Relaxed structures from a DFT study of the gas-phase abstraction Mo(PhEt)2 + OH → Mo(cyclo[C(CHCH3)CHCHCHCHCH])(PhEt) + H2O; PhEt: ethylbenzene

They can include metastable forms and fragments. Learned potentials proposed many of the starting structures.

The products' complex (16 C, 21 H, 1 Mo and 1 O atoms, doublet), relaxed in ωB97X-D3(BJ):
39
pbc="F F F"
Mo -0.718 -1.122 0.481
C 2.515 0.184 -1.159
H 1.954 0.978 -0.647
H 2.965 -0.464 -0.39
H 3.337 0.653 -1.723
C 1.594 -0.591 -2.099
H 1.123 0.115 -2.798
H 2.19 -1.296 -2.705
C 0.501 -1.394 -1.427
C -0.856 -1.199 -1.771
H -1.114 -0.374 -2.438
C -1.895 -1.983 -1.166
H -2.939 -1.784 -1.406
C -1.548 -3.054 -0.281
H -2.332 -3.661 0.176
C -0.191 -3.269 0.064
H 0.07 -4.037 0.794
C 0.824 -2.407 -0.449
H 1.861 -2.551 -0.143
C 1.204 3.396 0.839
H 1.134 4.389 1.314
H 1.901 2.796 1.443
H 1.678 3.55 -0.148
C -0.152 2.748 0.735
H -0.366 2.001 -1.333
H -0.965 3.358 0.321
C -0.473 1.496 1.15
C 0.453 0.472 1.677
H 1.529 0.636 1.62
C -0.007 -0.539 2.56
H 0.712 -1.146 3.115
C -1.392 -0.845 2.641
H -1.751 -1.653 3.281
C -2.287 -0.134 1.794
H -3.338 -0.429 1.749
C -1.792 0.865 0.92
H -2.497 1.355 0.243
O -0.499 2.003 -2.299
H -0.434 2.935 -2.537

The reactants' complex (16 C, 21 H, 1 Mo and 1 O atoms, doublet), relaxed in ωB97X-D3(BJ):
39
pbc="F F F"
Mo -0.122 -0.847 -0.765
C -3.537 0.791 2.028
H -3.733 0.827 3.111
H -4.408 0.325 1.538
H -3.457 1.829 1.669
C -2.241 0.028 1.74
H -1.388 0.558 2.205
H -2.302 -0.998 2.141
C -1.957 -0.031 0.259
C -1.247 1.049 -0.348
H -0.791 1.797 0.352
C -0.94 1.006 -1.736
H -0.341 1.804 -2.179
C -1.342 -0.104 -2.535
H -1.069 -0.151 -3.591
C -2.051 -1.178 -1.935
H -2.322 -2.053 -2.529
C -2.355 -1.142 -0.545
H -2.86 -1.991 -0.078
C 3.869 1.511 0.049
H 4.579 0.847 -0.474
H 3.9 1.266 1.122
H 4.222 2.547 -0.067
C 2.443 1.363 -0.489
H 2.402 1.652 -1.553
H 1.758 2.005 0.097
C 1.946 -0.053 -0.336
C 2.048 -1.01 -1.392
H 2.477 -0.71 -2.35
C 1.547 -2.332 -1.225
H 1.592 -3.041 -2.053
C 0.935 -2.71 0
H 0.509 -3.708 0.113
C 0.828 -1.758 1.056
H 0.302 -2.024 1.975
C 1.332 -0.437 0.895
H 1.099 0.394 1.612
O 0.285 1.985 1.788
H 0.391 2.693 2.431
